Relaxed crystal structures

Ba3Fe2Ta6O21 (C2/c), relaxed in r2SCAN+U:
{"group": "C2/c", "cell": {"a": 15.875, "b": 9.107, "c": 11.958, "beta": 90.17}, "sites": [["Ba", "4e", 0, 0.1022, 0.25], ["Ba", "8f", 0.2083, 0.3035, 0.7502], ["Fe", "8f", 0.1236, 0.3776, 0.4075], ["Ta", "8f", 0.0019, 0.2549, 0.9072], ["Ta", "8f", 0.1224, 0.3794, 0.0965], ["Ta", "8f", 0.1697, 0.0099, 0.5009], ["O", "4e", 0, 0.701, 0.25], ["O", "8f", 0.0019, 0.2939, 0.0722], ["O", "8f", 0.0833, 0.1016, 0.6003], ["O", "8f", 0.0836, 0.1016, 0.9], ["O", "8f", 0.0991, 0.4005, 0.5766], ["O", "8f", 0.1016, 0.3964, 0.9251], ["O", "8f", 0.1032, 0.3915, 0.2489], ["O", "8f", 0.1575, 0.1754, 0.0955], ["O", "8f", 0.157, 0.1708, 0.3997], ["O", "8f", 0.2414, 0.4288, 0.1012], ["O", "8f", 0.244, 0.4275, 0.3989]]}

Ac2FeAlO6 (R-3), relaxed in r2SCAN+U:
{"group": "R-3", "cell": {"a": 5.552, "c": 13.582}, "sites": [["Ac", "6c", 0, 0, 0.25], ["Fe", "3a", 0, 0, 0], ["Al", "3b", 0, 0, 0.5], ["O", "18f", 0.5124, 0.9912, 0.2478]]}

Ba2FeTaO6 (Fm-3m), relaxed in r2SCAN+U:
{"group": "Fm-3m", "cell": {"a": 8.119}, "sites": [["Ba", "8c", 0.25, 0.25, 0.25], ["Fe", "4a", 0, 0, 0], ["Ta", "4b", 0.5, 0.5, 0.5], ["O", "24e", 0.2538, 0, 0]]}

FeAl2O4 (I41/amd), relaxed in r2SCAN+U:
{"group": "I4_1/amd", "origin": 2, "cell": {"a": 5.716, "c": 8.294}, "sites": [["Fe", "4a", 0, 0.75, 0.125], ["Al", "8d", 0, 0, 0.5], ["O", "16h", 0, 0.0284, 0.2682]]}

Ac3FeAl2O9 (P-3m1), relaxed in r2SCAN+U:
{"group": "P-3m1", "cell": {"a": 5.517, "c": 6.763}, "sites": [["Ac", "1a", 0, 0, 0], ["Ac", "2d", "1/3", "2/3", 0.6668], ["Fe", "1b", 0, 0, 0.5], ["Al", "2d", "1/3", "2/3", 0.162], ["O", "3e", 0.5, 0, 0], ["O", "6i", 0.1711, 0.8289, 0.327]]}

Ac3FeAl2O9 (C2/m), relaxed in r2SCAN+U:
{"group": "C2/m", "cell": {"a": 11.039, "b": 7.808, "c": 8.725, "beta": 108.47}, "sites": [["Ac", "8j", 0.1671, 0.2505, 0.1682], ["Ac", "4h", 0, 0.2509, 0.5], ["Fe", "4i", 0.0841, 0, 0.8317], ["Al", "4i", 0.2527, 0, 0.4998], ["Al", "4i", 0.4186, 0, 0.1685], ["O", "2a", 0, 0, 0], ["O", "2b", 0, 0.5, 0], ["O", "4i", 0.1716, 0, 0.6628], ["O", "4i", 0.3353, 0, 0.3365], ["O", "4i", 0.2551, 0, 0.0059], ["O", "4i", 0.9107, 0, 0.6616], ["O", "4i", 0.4165, 0, 0.6661], ["O", "8j", 0.0823, 0.2579, 0.8308], ["O", "4f", 0.25, 0.25, 0.5]]}
